Relaxed crystal structures

PrNdSb2 (R-3m), relaxed in r2SCAN+rVV10:
{"group": "R-3m", "cell": {"a": 4.527, "c": 22.184}, "sites": [["Pr", "3a", 0, 0, 0], ["Nd", "3b", 0, 0, 0.5], ["Sb", "6c", 0, 0, 0.2493]]}

LiRhCuSb (F-43m), relaxed in r2SCAN+rVV10:
{"group": "F-43m", "cell": {"a": 6.144}, "sites": [["Sb", "4a", 0, 0, 0], ["Li", "4b", 0.5, 0.5, 0.5], ["Rh", "4c", 0.25, 0.25, 0.25], ["Cu", "4d", 0.75, 0.75, 0.75]]}

TlSn2Sb (P4/mmm), relaxed in r2SCAN+rVV10:
{"group": "P4/mmm", "cell": {"a": 6.075, "c": 3.103}, "sites": [["Tl", "1a", 0, 0, 0], ["Sn", "2e", 0, 0.5, 0.5], ["Sb", "1d", 0.5, 0.5, 0.5]]}

NbZnSb (P4/nmm), relaxed in r2SCAN+rVV10:
{"group": "P4/nmm", "origin": 1, "cell": {"a": 3.732, "c": 8.244}, "sites": [["Zn", "2a", 0, 0, 0], ["Nb", "2c", 0, 0.5, 0.2601], ["Sb", "2c", 0, 0.5, 0.6232]]}

NdGaSb2 (C2221), relaxed in r2SCAN+rVV10:
{"group": "C222_1", "cell": {"a": 4.32, "b": 22.596, "c": 4.345}, "sites": [["Nd", "4b", 0, 0.1369, 0.25], ["Sb", "4b", 0, 0.7502, 0.25], ["Sb", "4b", 0, 0.4109, 0.25], ["Ga", "4a", 0.1518, 0, 0]]}
